Relaxed structures from a DFT study of these cases:
- H2 adsorbed on hydroxylated monoclinic ZrO2(-111), with 4.5 bridging OH per nm², carrying the product of O-H* + Ru(EtCp)2 → O-Ru(EtCp)* + EtCpH
- the reaction Ru(EtCp)* + H2 → RuH(EtCp)* + H* (with that H on an atom that held the fragment) on hydroxylated monoclinic ZrO2(-111), with 4.5 bridging OH per nm², carrying the product of O-H* + Ru(EtCp)2 → O-Ru(EtCp)* + EtCpH
- the reaction Ru(EtCp)* + H2 → RuH* + EtCpH on hydroxylated monoclinic ZrO2(-111), with 4.5 bridging OH per nm², carrying the product of O-H* + Ru(EtCp)2 → O-Ru(EtCp)* + EtCpH

They can include metastable forms and reference structures, such as a clean host or a free molecule. Learned potentials proposed many of the starting structures, and made any amorphous part.

A slab (C7H22O78RuZr36), relaxed in r2SCAN+rVV10 with the first 45 atoms held:
144
Lattice="11.9703 0 0 -4.9808 11.1149 0 0 0 30" pbc="T T F"
H 0.136 2.003 6.001
H 6.455 5.707 6.001
H 0.808 9.414 6
H 7.439 2.71 6.131
H 1.79 6.416 6.131
H -3.862 10.115 6.135
O -0.314 2.757 6.399
O 6.005 6.461 6.4
O 0.357 10.167 6.4
O 7.946 3.331 6.665
O 2.297 7.037 6.664
O -3.355 10.739 6.665
O 10.665 0.424 7.316
O 5.014 4.129 7.315
O -0.636 7.834 7.316
O 4.15 0.677 7.63
O 8.146 0.699 7.563
Zr 9.684 2.355 7.648
O -1.501 4.382 7.631
O 2.496 4.404 7.561
Zr 4.033 6.059 7.648
O -3.154 8.109 7.562
O 4.819 8.087 7.63
Zr -1.617 9.764 7.648
Zr 3.741 2.632 8.046
Zr -1.91 6.337 8.046
Zr 4.411 10.042 8.046
Zr 6.226 0.108 8.101
Zr 0.575 3.813 8.1
Zr 6.894 7.518 8.101
O 1.75 2.014 8.175
O 8.07 5.719 8.178
O 2.42 9.424 8.178
Zr 0.501 0.4 8.405
Zr 6.821 4.106 8.405
Zr 1.17 7.811 8.405
O 5.89 2.14 8.743
O 0.24 5.845 8.743
O 6.559 9.55 8.743
O -0.659 2.231 9.026
O 5.661 5.936 9.027
O 0.01 9.641 9.027
O 8.57 3.07 9.241
O 2.919 6.775 9.241
O -2.731 10.48 9.24
O 3.794 3.009 9.991
O -1.852 6.714 9.987
O 4.472 10.435 9.987
O 6.683 0.2 10.318
O 1.034 3.898 10.319
O 7.358 7.605 10.313
O 0.238 0.313 10.542
O 6.561 4.017 10.546
O 0.914 7.725 10.547
Zr 5.553 2.032 10.849
Zr -0.085 5.737 10.841
Zr 6.229 9.439 10.852
O 4.243 0.462 11.022
O -1.406 4.171 11.023
O 4.914 7.88 10.987
Zr -0.284 2.336 11.15
Zr 6.046 6.044 11.164
Zr 0.387 9.747 11.17
Zr 8.614 3.571 11.277
Zr 2.979 7.268 11.263
Zr -2.684 10.956 11.261
O 9.739 1.734 11.435
O 4.097 5.432 11.421
O -1.562 9.131 11.415
Zr 8.428 0.159 11.574
Zr 2.784 3.862 11.593
Zr -2.882 7.56 11.586
O 1.765 1.868 11.883
O 8.097 5.577 11.892
O 2.454 9.295 11.877
O 7.291 1.998 12.12
O 1.66 5.698 12.108
O -4.004 9.401 12.112
O -1.099 6.594 12.433
O 4.543 2.886 12.453
O 5.21 10.303 12.451
O -0.247 2.833 13.188
O 6.109 6.601 13.158
O 0.448 10.222 13.193
O 8.951 3.635 13.441
O 3.355 7.392 13.392
O -2.32 11.055 13.397
O 8.116 0.059 13.686
O 2.419 3.728 13.694
O -3.191 7.468 13.69
Zr 1.527 1.762 14.016
Zr 2.221 9.181 14.023
Zr 7.828 5.55 14.102
O 0.246 0.193 14.274
Zr 7.729 2.065 14.302
O 6.533 3.872 14.346
Zr 2.133 5.806 14.299
O 0.952 7.593 14.267
Zr -3.548 9.489 14.343
Zr 4.551 3.248 14.416
Zr -1.033 6.974 14.369
Zr 5.252 10.688 14.399
Zr -1.309 3.571 14.735
O 4.149 5.235 14.702
O 5.819 1.433 14.818
O 0.213 5.185 14.844
Zr 5.044 7.227 14.799
O -1.456 8.922 14.808
O 6.5 8.924 14.841
Zr -0.679 10.923 14.776
O 9.765 1.551 14.974
O 3.297 1.727 15.127
O -2.275 5.466 15.08
O 4 9.193 15.139
O 6.692 6.193 15.657
O 0.405 2.574 15.757
O 1.07 9.957 15.771
O 3.001 6.835 16.036
O -2.674 10.529 16.041
O 8.341 3.329 16.061
H 0.917 3.26 16.2
H 1.589 10.605 16.258
H 1.849 0.17 16.426
H 2.551 7.597 16.419
Ru 6.441 4.301 16.68
H 8.643 2.791 16.8
H 3.887 2.913 16.991
H -1.569 4.463 17.359
C 4.692 3.434 17.499
H 3.987 5.559 17.527
H 6.325 7.695 17.477
H -1.083 3.936 17.576
C 4.723 4.829 17.831
H 6.077 1.733 18.002
C 5.846 2.787 18.057
H 4.794 7.61 18.374
C 5.882 7.616 18.471
C 5.931 5.069 18.576
C 6.611 3.81 18.706
H 6.16 8.508 19.035
H 7.57 3.678 19.191
C 6.385 6.361 19.177
H 7.479 6.368 19.211
H 6.049 6.371 20.222

A slab (C7H22O78RuZr36), relaxed in r2SCAN+rVV10 with the first 45 atoms held:
144
Lattice="11.9703 0 0 -4.9808 11.1149 0 0 0 30" pbc="T T F"
H 0.136 2.003 6.001
H 6.455 5.707 6.001
H 0.808 9.414 6
H 7.439 2.71 6.131
H 1.79 6.416 6.131
H -3.862 10.115 6.135
O -0.314 2.757 6.399
O 6.005 6.461 6.4
O 0.357 10.167 6.4
O 7.946 3.331 6.665
O 2.297 7.037 6.664
O -3.355 10.739 6.665
O 10.665 0.424 7.316
O 5.014 4.129 7.315
O -0.636 7.834 7.316
O 4.15 0.677 7.63
O 8.146 0.699 7.563
Zr 9.684 2.355 7.648
O -1.501 4.382 7.631
O 2.496 4.404 7.561
Zr 4.033 6.059 7.648
O -3.154 8.109 7.562
O 4.819 8.087 7.63
Zr -1.617 9.764 7.648
Zr 3.741 2.632 8.046
Zr -1.91 6.337 8.046
Zr 4.411 10.042 8.046
Zr 6.226 0.108 8.101
Zr 0.575 3.813 8.1
Zr 6.894 7.518 8.101
O 1.75 2.014 8.175
O 8.07 5.719 8.178
O 2.42 9.424 8.178
Zr 0.501 0.4 8.405
Zr 6.821 4.106 8.405
Zr 1.17 7.811 8.405
O 5.89 2.14 8.743
O 0.24 5.845 8.743
O 6.559 9.55 8.743
O -0.659 2.231 9.026
O 5.661 5.936 9.027
O 0.01 9.641 9.027
O 8.57 3.07 9.241
O 2.919 6.775 9.241
O -2.731 10.48 9.24
O 3.791 3.005 9.993
O -1.853 6.712 9.988
O 4.472 10.432 9.986
O 6.681 0.201 10.318
O 1.034 3.898 10.321
O 7.359 7.606 10.313
O 0.239 0.313 10.542
O 6.562 4.017 10.546
O 0.913 7.723 10.547
Zr -0.085 5.738 10.842
Zr 5.55 2.031 10.85
Zr 6.233 9.439 10.852
O 4.243 0.462 11.029
O -1.406 4.171 11.027
O 4.917 7.879 10.994
Zr -0.285 2.335 11.151
Zr 6.046 6.043 11.163
Zr 0.387 9.746 11.17
Zr 8.614 3.571 11.274
Zr 2.979 7.266 11.263
Zr -2.686 10.954 11.265
O 9.736 1.734 11.43
O 4.095 5.431 11.416
O -1.563 9.132 11.413
Zr 8.427 0.157 11.571
Zr 2.784 3.862 11.596
Zr -2.881 7.562 11.589
O 1.762 1.867 11.89
O 8.097 5.577 11.892
O 2.455 9.291 11.873
O 7.29 1.997 12.123
O 1.659 5.697 12.111
O -4.005 9.401 12.119
O -1.096 6.598 12.435
O 5.214 10.308 12.445
O 4.548 2.894 12.454
O -0.255 2.818 13.19
O 6.107 6.58 13.16
O 0.447 10.21 13.19
O 8.94 3.634 13.437
O 3.352 7.39 13.394
O -2.329 11.056 13.403
O 8.11 0.05 13.679
O 2.413 3.727 13.695
O -3.194 7.468 13.692
Zr 1.515 1.763 14.024
Zr 2.217 9.179 14.022
Zr 7.824 5.554 14.101
O 0.251 0.184 14.315
Zr 7.736 2.055 14.296
Zr 2.134 5.802 14.303
O 0.956 7.587 14.284
Zr 4.548 3.246 14.42
O 6.543 3.861 14.383
Zr -1.033 6.974 14.372
Zr -3.543 9.484 14.364
Zr 5.251 10.675 14.395
Zr -1.326 3.573 14.733
O 4.151 5.229 14.694
O 5.816 1.425 14.8
O 0.208 5.181 14.846
Zr 5.041 7.222 14.797
O -1.449 8.925 14.794
O 6.488 8.909 14.813
Zr -0.678 10.93 14.774
O 9.762 1.532 14.951
O 3.291 1.737 15.13
O -2.279 5.469 15.074
O 3.993 9.192 15.145
O 6.684 6.191 15.672
O 0.371 2.591 15.771
O 1.069 9.958 15.77
O 3.027 6.824 16.042
O -2.626 10.549 16.046
O 8.452 3.339 16.059
H 0.879 3.285 16.207
H 1.593 10.599 16.261
H 1.911 0.2 16.428
H 2.583 7.588 16.427
Ru 6.489 4.24 16.637
H 8.214 7.705 16.584
H 8.694 2.755 16.785
H -3.246 8.215 16.795
H 3.841 3.026 16.992
C 4.703 3.465 17.482
H 4.17 5.634 17.595
H 5.972 1.65 17.895
C 4.856 4.838 17.854
C 5.826 2.717 17.981
H 8.689 5.903 18.352
H 6.426 7.042 18.398
C 6.68 3.656 18.644
C 6.1 4.966 18.572
H 7.643 3.429 19.081
C 6.684 6.238 19.095
C 8.195 6.187 19.284
H 8.579 7.161 19.584
H 6.197 6.485 20.046
H 8.476 5.468 20.056

A slab (C7H20O78RuZr36), relaxed in r2SCAN+rVV10 with the first 45 atoms held:
142
Lattice="11.9703 0 0 -4.9808 11.1149 0 0 0 30" pbc="T T F"
H 0.136 2.003 6.001
H 6.455 5.707 6.001
H 0.808 9.414 6
H 7.439 2.71 6.131
H 1.79 6.416 6.131
H -3.862 10.115 6.135
O -0.314 2.757 6.399
O 6.005 6.461 6.4
O 0.357 10.167 6.4
O 7.946 3.331 6.665
O 2.297 7.037 6.664
O -3.355 10.739 6.665
O 10.665 0.424 7.316
O 5.014 4.129 7.315
O -0.636 7.834 7.316
O 4.15 0.677 7.63
O 8.146 0.699 7.563
Zr 9.684 2.355 7.648
O -1.501 4.382 7.631
O 2.496 4.404 7.561
Zr 4.033 6.059 7.648
O -3.154 8.109 7.562
O 4.819 8.087 7.63
Zr -1.617 9.764 7.648
Zr 3.741 2.632 8.046
Zr -1.91 6.337 8.046
Zr 4.411 10.042 8.046
Zr 6.226 0.108 8.101
Zr 0.575 3.813 8.1
Zr 6.894 7.518 8.101
O 1.75 2.014 8.175
O 8.07 5.719 8.178
O 2.42 9.424 8.178
Zr 0.501 0.4 8.405
Zr 6.821 4.106 8.405
Zr 1.17 7.811 8.405
O 5.89 2.14 8.743
O 0.24 5.845 8.743
O 6.559 9.55 8.743
O -0.659 2.231 9.026
O 5.661 5.936 9.027
O 0.01 9.641 9.027
O 8.57 3.07 9.241
O 2.919 6.775 9.241
O -2.731 10.48 9.24
O 3.793 3.006 9.993
O -1.852 6.714 9.987
O 4.472 10.435 9.987
O 6.682 0.2 10.319
O 1.035 3.897 10.32
O 7.358 7.606 10.312
O 0.238 0.314 10.542
O 6.561 4.017 10.546
O 0.914 7.724 10.547
Zr -0.084 5.737 10.841
Zr 5.552 2.032 10.851
Zr 6.23 9.439 10.851
O 4.243 0.462 11.025
O -1.407 4.171 11.023
O 4.915 7.879 10.988
Zr -0.284 2.336 11.15
Zr 6.046 6.044 11.163
Zr 0.387 9.746 11.171
Zr 8.614 3.571 11.275
Zr 2.979 7.266 11.264
Zr -2.685 10.957 11.262
O 9.738 1.733 11.433
O 4.096 5.431 11.418
O -1.562 9.132 11.415
Zr 8.427 0.158 11.574
Zr 2.785 3.861 11.596
Zr -2.881 7.561 11.585
O 1.765 1.868 11.888
O 8.097 5.578 11.889
O 2.454 9.293 11.876
O 7.291 1.997 12.124
O 1.66 5.696 12.11
O -4.004 9.403 12.111
O -1.097 6.596 12.432
O 5.21 10.303 12.449
O 4.547 2.89 12.457
O -0.249 2.831 13.186
O 6.108 6.595 13.157
O 0.446 10.218 13.193
O 8.944 3.634 13.436
O 3.355 7.389 13.394
O -2.322 11.058 13.4
O 8.111 0.053 13.685
O 2.418 3.728 13.697
O -3.191 7.47 13.688
Zr 1.52 1.765 14.022
Zr 2.221 9.18 14.023
Zr 7.83 5.554 14.099
O 0.246 0.193 14.281
Zr 7.734 2.062 14.302
Zr 2.134 5.803 14.302
O 0.954 7.59 14.27
Zr -3.546 9.489 14.344
Zr 4.554 3.246 14.421
O 6.541 3.867 14.371
Zr -1.031 6.975 14.369
Zr 5.252 10.681 14.397
Zr -1.32 3.573 14.728
O 4.152 5.231 14.702
O 5.82 1.43 14.817
O 0.212 5.185 14.847
Zr 5.044 7.224 14.8
O -1.456 8.923 14.806
O 6.501 8.92 14.837
Zr -0.679 10.923 14.776
O 9.764 1.539 14.956
O 3.293 1.729 15.131
O -2.273 5.468 15.07
O 3.999 9.189 15.141
O 6.695 6.195 15.655
O 0.376 2.586 15.768
O 1.07 9.954 15.771
O 3.007 6.828 16.04
O -2.672 10.526 16.044
O 8.421 3.342 16.062
H 0.887 3.27 16.215
H 1.589 10.601 16.26
H 1.85 0.165 16.432
H 2.558 7.589 16.425
Ru 6.479 4.293 16.668
H 8.675 2.775 16.797
H 3.947 2.864 16.994
C 4.748 3.399 17.495
H 4.013 5.515 17.517
H 6.335 7.694 17.474
C 4.76 4.796 17.821
H 6.159 1.722 18.006
C 5.913 2.773 18.053
H 4.792 7.58 18.347
C 5.878 7.605 18.46
C 5.963 5.058 18.567
C 6.662 3.811 18.698
H 6.131 8.5 19.03
H 7.624 3.696 19.181
C 6.393 6.357 19.17
H 7.486 6.379 19.215
H 6.046 6.362 20.212

A slab (C7H20O78RuZr36), relaxed in r2SCAN+rVV10 with the first 45 atoms held:
142
Lattice="11.9703 0 0 -4.9808 11.1149 0 0 0 30" pbc="T T F"
H 0.136 2.003 6.001
H 6.455 5.707 6.001
H 0.808 9.414 6
H 7.439 2.71 6.131
H 1.79 6.416 6.131
H -3.862 10.115 6.135
O -0.314 2.757 6.399
O 6.005 6.461 6.4
O 0.357 10.167 6.4
O 7.946 3.331 6.665
O 2.297 7.037 6.664
O -3.355 10.739 6.665
O 10.665 0.424 7.316
O 5.014 4.129 7.315
O -0.636 7.834 7.316
O 4.15 0.677 7.63
O 8.146 0.699 7.563
Zr 9.684 2.355 7.648
O -1.501 4.382 7.631
O 2.496 4.404 7.561
Zr 4.033 6.059 7.648
O -3.154 8.109 7.562
O 4.819 8.087 7.63
Zr -1.617 9.764 7.648
Zr 3.741 2.632 8.046
Zr -1.91 6.337 8.046
Zr 4.411 10.042 8.046
Zr 6.226 0.108 8.101
Zr 0.575 3.813 8.1
Zr 6.894 7.518 8.101
O 1.75 2.014 8.175
O 8.07 5.719 8.178
O 2.42 9.424 8.178
Zr 0.501 0.4 8.405
Zr 6.821 4.106 8.405
Zr 1.17 7.811 8.405
O 5.89 2.14 8.743
O 0.24 5.845 8.743
O 6.559 9.55 8.743
O -0.659 2.231 9.026
O 5.661 5.936 9.027
O 0.01 9.641 9.027
O 8.57 3.07 9.241
O 2.919 6.775 9.241
O -2.731 10.48 9.24
O 3.8 3.03 9.979
O -1.853 6.725 9.99
O 4.478 10.437 9.99
O 6.682 0.193 10.31
O 1.033 3.902 10.309
O 7.358 7.61 10.321
O 0.238 0.309 10.54
O 6.561 4.023 10.546
O 0.917 7.732 10.547
Zr 5.552 2.032 10.843
Zr -0.09 5.742 10.841
Zr 6.229 9.44 10.86
O 4.24 0.456 10.993
O -1.406 4.174 11.003
O 4.913 7.882 10.986
Zr -0.279 2.333 11.128
Zr 6.048 6.044 11.183
Zr 0.386 9.751 11.17
Zr 8.613 3.581 11.276
Zr 2.979 7.274 11.263
Zr -2.68 10.955 11.257
O 9.753 1.739 11.445
O 4.103 5.435 11.447
O -1.558 9.131 11.433
Zr 8.432 0.166 11.571
Zr 2.778 3.864 11.576
Zr -2.887 7.555 11.602
O 1.772 1.868 11.866
O 8.1 5.589 11.898
O 2.456 9.306 11.884
O 7.304 1.985 12.079
O 1.659 5.708 12.099
O -4.002 9.403 12.126
O 4.48 2.827 12.427
O -1.109 6.581 12.446
O 5.215 10.313 12.469
O -0.193 2.871 13.151
O 6.123 6.656 13.173
O 0.459 10.274 13.192
O 9.005 3.65 13.421
O 3.365 7.408 13.393
O -2.317 11.072 13.396
O 8.132 0.102 13.693
O 2.44 3.755 13.686
O -3.193 7.46 13.719
O 6.515 3.891 13.949
Zr 1.564 1.776 14.006
Zr 2.22 9.206 14.023
Zr 7.824 5.505 14.118
O 0.94 7.623 14.226
O 0.238 0.232 14.265
Zr 7.697 2.12 14.265
Zr 2.14 5.829 14.288
Zr -3.553 9.502 14.341
Zr 4.581 3.291 14.369
Zr -1.045 6.985 14.38
Zr 5.245 10.745 14.413
Zr -1.247 3.588 14.667
O 4.157 5.258 14.749
O 5.819 1.509 14.837
O 0.231 5.216 14.841
Zr 5.045 7.262 14.793
O -1.458 8.945 14.804
Zr -0.679 10.954 14.775
O 6.499 8.962 14.865
O 9.726 1.662 15.035
O 3.319 1.758 15.118
O -2.262 5.436 15.104
O 4.005 9.23 15.128
O 0.426 2.598 15.739
O 6.649 6.144 15.677
O 1.073 9.996 15.765
O 7.899 3.433 16.034
O 2.942 6.888 16.017
O -2.678 10.562 16.03
H 0.94 3.272 16.198
H 1.591 10.64 16.259
H 1.842 0.199 16.42
H 2.464 7.638 16.389
H 8.445 3.067 16.737
Ru 6.29 4.543 16.97
H 3.851 3.001 17.151
H 6.183 7.833 17.451
H 3.729 5.675 17.574
C 4.562 3.594 17.715
C 4.475 5.007 17.983
H 4.521 7.837 18.079
H 6.031 2.033 18.378
C 5.705 3.063 18.394
C 5.576 7.875 18.359
C 5.605 5.371 18.773
H 5.76 8.84 18.835
C 6.367 4.158 19.021
C 5.95 6.729 19.293
H 7.023 6.76 19.505
H 7.286 4.107 19.59
H 5.446 6.86 20.259

A slab (C7H22O78RuZr36), relaxed in r2SCAN+rVV10 with the first 45 atoms held:
144
Lattice="11.9703 0 0 -4.9808 11.1149 0 0 0 30" pbc="T T F"
H 0.136 2.003 6.001
H 6.455 5.707 6.001
H 0.808 9.414 6
H 7.439 2.71 6.131
H 1.79 6.416 6.131
H -3.862 10.115 6.135
O -0.314 2.757 6.399
O 6.005 6.461 6.4
O 0.357 10.167 6.4
O 7.946 3.331 6.665
O 2.297 7.037 6.664
O -3.355 10.739 6.665
O 10.665 0.424 7.316
O 5.014 4.129 7.315
O -0.636 7.834 7.316
O 4.15 0.677 7.63
O 8.146 0.699 7.563
Zr 9.684 2.355 7.648
O -1.501 4.382 7.631
O 2.496 4.404 7.561
Zr 4.033 6.059 7.648
O -3.154 8.109 7.562
O 4.819 8.087 7.63
Zr -1.617 9.764 7.648
Zr 3.741 2.632 8.046
Zr -1.91 6.337 8.046
Zr 4.411 10.042 8.046
Zr 6.226 0.108 8.101
Zr 0.575 3.813 8.1
Zr 6.894 7.518 8.101
O 1.75 2.014 8.175
O 8.07 5.719 8.178
O 2.42 9.424 8.178
Zr 0.501 0.4 8.405
Zr 6.821 4.106 8.405
Zr 1.17 7.811 8.405
O 5.89 2.14 8.743
O 0.24 5.845 8.743
O 6.559 9.55 8.743
O -0.659 2.231 9.026
O 5.661 5.936 9.027
O 0.01 9.641 9.027
O 8.57 3.07 9.241
O 2.919 6.775 9.241
O -2.731 10.48 9.24
O 3.793 3.009 9.991
O -1.852 6.714 9.987
O 4.472 10.435 9.987
O 6.683 0.2 10.318
O 1.034 3.898 10.319
O 7.358 7.605 10.313
O 0.238 0.313 10.542
O 6.561 4.017 10.546
O 0.914 7.725 10.547
Zr 5.553 2.032 10.85
Zr -0.085 5.737 10.841
Zr 6.229 9.44 10.852
O 4.243 0.462 11.023
O -1.406 4.171 11.023
O 4.914 7.88 10.987
Zr -0.284 2.336 11.15
Zr 6.046 6.044 11.164
Zr 0.387 9.747 11.17
Zr 8.614 3.571 11.277
Zr 2.979 7.268 11.263
Zr -2.684 10.956 11.261
O 9.739 1.734 11.436
O 4.097 5.432 11.421
O -1.562 9.131 11.415
Zr 8.428 0.159 11.574
Zr 2.784 3.862 11.593
Zr -2.882 7.56 11.586
O 1.765 1.868 11.883
O 8.097 5.577 11.892
O 2.454 9.295 11.876
O 7.291 1.998 12.12
O 1.66 5.698 12.108
O -4.004 9.401 12.112
O -1.099 6.594 12.433
O 4.543 2.886 12.454
O 5.21 10.303 12.451
O -0.248 2.833 13.188
O 6.109 6.601 13.158
O 0.448 10.221 13.193
O 8.95 3.634 13.441
O 3.355 7.392 13.392
O -2.32 11.055 13.397
O 8.116 0.059 13.686
O 2.419 3.728 13.694
O -3.191 7.469 13.69
Zr 1.527 1.763 14.017
Zr 2.221 9.181 14.023
Zr 7.828 5.55 14.101
O 0.246 0.193 14.274
Zr 7.729 2.065 14.302
O 6.533 3.872 14.348
Zr 2.133 5.806 14.299
O 0.952 7.593 14.267
Zr -3.548 9.489 14.343
Zr 4.551 3.248 14.416
Zr -1.033 6.974 14.369
Zr 5.253 10.687 14.399
Zr -1.31 3.571 14.735
O 4.149 5.235 14.702
O 5.819 1.433 14.818
O 0.213 5.185 14.844
Zr 5.044 7.226 14.799
O -1.456 8.922 14.808
O 6.5 8.923 14.841
Zr -0.679 10.923 14.776
O 9.766 1.55 14.974
O 3.296 1.727 15.127
O -2.275 5.466 15.08
O 3.999 9.193 15.139
O 6.692 6.194 15.657
O 0.404 2.574 15.757
O 1.07 9.956 15.771
O 3 6.834 16.036
O -2.674 10.529 16.041
O 8.345 3.329 16.061
H 0.917 3.26 16.201
H 1.589 10.604 16.259
H 1.849 0.17 16.426
H 2.55 7.596 16.419
Ru 6.443 4.301 16.679
H 8.645 2.791 16.8
H 3.895 2.902 16.993
H -1.569 4.467 17.361
C 4.698 3.428 17.5
H 3.984 5.551 17.523
H 6.316 7.7 17.472
H -1.084 3.94 17.579
C 4.723 4.824 17.829
H 6.091 1.735 18.008
C 5.855 2.788 18.06
H 4.781 7.606 18.361
C 5.869 7.619 18.463
C 5.929 5.072 18.573
C 6.615 3.817 18.707
H 6.138 8.513 19.027
H 7.574 3.691 19.192
C 6.376 6.367 19.172
H 7.47 6.379 19.208
H 6.038 6.377 20.217

A slab (C7H22O78RuZr36), relaxed in r2SCAN+rVV10 with the first 45 atoms held:
144
Lattice="11.9703 0 0 -4.9808 11.1149 0 0 0 30" pbc="T T F"
H 0.136 2.003 6.001
H 6.455 5.707 6.001
H 0.808 9.414 6
H 7.439 2.71 6.131
H 1.79 6.416 6.131
H -3.862 10.115 6.135
O -0.314 2.757 6.399
O 6.005 6.461 6.4
O 0.357 10.167 6.4
O 7.946 3.331 6.665
O 2.297 7.037 6.664
O -3.355 10.739 6.665
O 10.665 0.424 7.316
O 5.014 4.129 7.315
O -0.636 7.834 7.316
O 4.15 0.677 7.63
O 8.146 0.699 7.563
Zr 9.684 2.355 7.648
O -1.501 4.382 7.631
O 2.496 4.404 7.561
Zr 4.033 6.059 7.648
O -3.154 8.109 7.562
O 4.819 8.087 7.63
Zr -1.617 9.764 7.648
Zr 3.741 2.632 8.046
Zr -1.91 6.337 8.046
Zr 4.411 10.042 8.046
Zr 6.226 0.108 8.101
Zr 0.575 3.813 8.1
Zr 6.894 7.518 8.101
O 1.75 2.014 8.175
O 8.07 5.719 8.178
O 2.42 9.424 8.178
Zr 0.501 0.4 8.405
Zr 6.821 4.106 8.405
Zr 1.17 7.811 8.405
O 5.89 2.14 8.743
O 0.24 5.845 8.743
O 6.559 9.55 8.743
O -0.659 2.231 9.026
O 5.661 5.936 9.027
O 0.01 9.641 9.027
O 8.57 3.07 9.241
O 2.919 6.775 9.241
O -2.731 10.48 9.24
O 3.793 3.008 9.992
O -1.852 6.714 9.987
O 4.472 10.435 9.987
O 6.682 0.2 10.318
O 1.034 3.898 10.319
O 7.359 7.605 10.313
O 0.238 0.314 10.542
O 6.561 4.017 10.546
O 0.914 7.725 10.547
Zr 5.552 2.032 10.85
Zr -0.084 5.737 10.841
Zr 6.23 9.439 10.852
O 4.243 0.462 11.023
O -1.406 4.171 11.023
O 4.914 7.879 10.987
Zr -0.285 2.336 11.151
Zr 6.046 6.044 11.164
Zr 0.387 9.747 11.17
Zr 8.614 3.571 11.276
Zr 2.979 7.268 11.264
Zr -2.685 10.956 11.261
O 9.739 1.733 11.434
O 4.097 5.432 11.419
O -1.562 9.132 11.415
Zr 8.428 0.158 11.574
Zr 2.784 3.862 11.594
Zr -2.881 7.56 11.586
O 1.765 1.868 11.884
O 8.097 5.577 11.891
O 2.454 9.294 11.876
O 7.291 1.998 12.122
O 1.66 5.697 12.109
O -4.004 9.402 12.112
O -1.098 6.595 12.432
O 5.21 10.303 12.45
O 4.544 2.888 12.454
O -0.249 2.831 13.188
O 6.109 6.598 13.157
O 0.447 10.219 13.193
O 8.949 3.634 13.44
O 3.355 7.391 13.393
O -2.32 11.056 13.398
O 8.115 0.057 13.686
O 2.419 3.728 13.694
O -3.191 7.468 13.689
Zr 1.525 1.763 14.018
Zr 2.221 9.18 14.023
Zr 7.829 5.551 14.1
O 0.246 0.192 14.276
Zr 7.731 2.063 14.302
Zr 2.133 5.805 14.3
O 0.953 7.592 14.268
Zr -3.547 9.489 14.343
Zr 4.552 3.248 14.417
O 6.535 3.871 14.357
Zr -1.032 6.974 14.369
Zr 5.253 10.685 14.399
Zr -1.313 3.571 14.736
O 4.15 5.234 14.702
O 5.818 1.431 14.816
O 0.213 5.184 14.843
Zr 5.045 7.225 14.799
O -1.456 8.922 14.807
O 6.501 8.921 14.839
Zr -0.679 10.924 14.776
O 9.766 1.545 14.968
O 3.296 1.728 15.128
O -2.274 5.468 15.078
O 4 9.191 15.14
O 6.693 6.194 15.656
O 0.398 2.576 15.758
O 1.07 9.955 15.771
O 3.002 6.832 16.038
O -2.673 10.528 16.042
O 8.37 3.332 16.059
H 0.908 3.262 16.205
H 1.59 10.602 16.26
H 1.849 0.169 16.427
H 2.552 7.593 16.421
Ru 6.455 4.297 16.674
H 8.657 2.789 16.8
H 3.912 2.889 16.99
H -1.559 4.516 17.409
C 4.714 3.417 17.496
H 3.993 5.538 17.521
H 6.322 7.695 17.476
H -1.081 4.003 17.67
C 4.735 4.812 17.826
H 6.112 1.728 18.003
C 5.873 2.78 18.055
H 4.785 7.595 18.36
C 5.872 7.61 18.466
C 5.939 5.064 18.571
C 6.63 3.811 18.702
H 6.137 8.504 19.033
H 7.589 3.688 19.187
C 6.381 6.359 19.174
H 7.474 6.374 19.214
H 6.039 6.366 20.217
